Relaxed crystal structures

Li4Mn3OF11 (P1), relaxed in r2SCAN+U:
{"group": "P1", "cell": {"a": 5.856, "b": 5.967, "c": 5.996, "alpha": 100.92, "beta": 100.27, "gamma": 99.8}, "sites": [["Li", "1a", 0, 0, 0], ["Li", "1a", 0.2012, 0.2908, 0.5447], ["Li", "1a", 0.4782, 0.9541, 0.7344], ["Li", "1a", 0.7295, 0.4947, 0.8262], ["Mn", "1a", 0.3355, 0.6081, 0.1444], ["Mn", "1a", 0.6218, 0.2428, 0.2533], ["Mn", "1a", 0.9136, 0.7646, 0.4841], ["O", "1a", 0.6491, 0.568, 0.273], ["F", "1a", 0.0349, 0.6673, 0.0357], ["F", "1a", 0.1474, 0.9938, 0.7211], ["F", "1a", 0.2324, 0.2747, 0.1947], ["F", "1a", 0.2954, 0.7357, 0.4359], ["F", "1a", 0.3785, 0.4827, 0.8523], ["F", "1a", 0.4646, 0.9337, 0.0962], ["F", "1a", 0.535, 0.221, 0.537], ["F", "1a", 0.7397, 0.2315, 0.9836], ["F", "1a", 0.7289, 0.7999, 0.7442], ["F", "1a", 0.8928, 0.0209, 0.3412], ["F", "1a", 0.9577, 0.4757, 0.5624]]}

K2Mn3F8 (C2/m), relaxed in r2SCAN+U:
{"group": "C2/m", "cell": {"a": 12.371, "b": 6.632, "c": 5.585, "beta": 110.02}, "sites": [["K", "4i", 0.2777, 0, 0.8362], ["Mn", "2a", 0, 0, 0], ["Mn", "4h", 0, 0.2597, 0.5], ["F", "4i", 0.0921, 0, 0.4069], ["F", "4i", 0.3966, 0, 0.5348], ["F", "8j", 0.0976, 0.2159, 0.8861]]}

K2Mn3F8 (Cmmm), relaxed in r2SCAN+U:
{"group": "Cmmm", "cell": {"a": 4.221, "b": 21.723, "c": 4.144}, "sites": [["K", "4j", 0, 0.4032, 0.5], ["Mn", "2a", 0, 0, 0], ["Mn", "4i", 0, 0.1934, 0], ["F", "2b", 0.5, 0, 0], ["F", "2d", 0, 0, 0.5], ["F", "4i", 0, 0.0969, 0], ["F", "4j", 0, 0.1823, 0.5], ["F", "4i", 0, 0.2945, 0]]}

Tl2Mn3F8 (Cmmm), relaxed in r2SCAN+U:
{"group": "Cmmm", "cell": {"a": 4.266, "b": 21.92, "c": 4.164}, "sites": [["Tl", "4j", 0, 0.4017, 0.5], ["Mn", "2a", 0, 0, 0], ["Mn", "4i", 0, 0.1937, 0], ["F", "2b", 0.5, 0, 0], ["F", "2d", 0, 0, 0.5], ["F", "4i", 0, 0.0972, 0], ["F", "4j", 0, 0.1857, 0.5], ["F", "4i", 0, 0.293, 0]]}
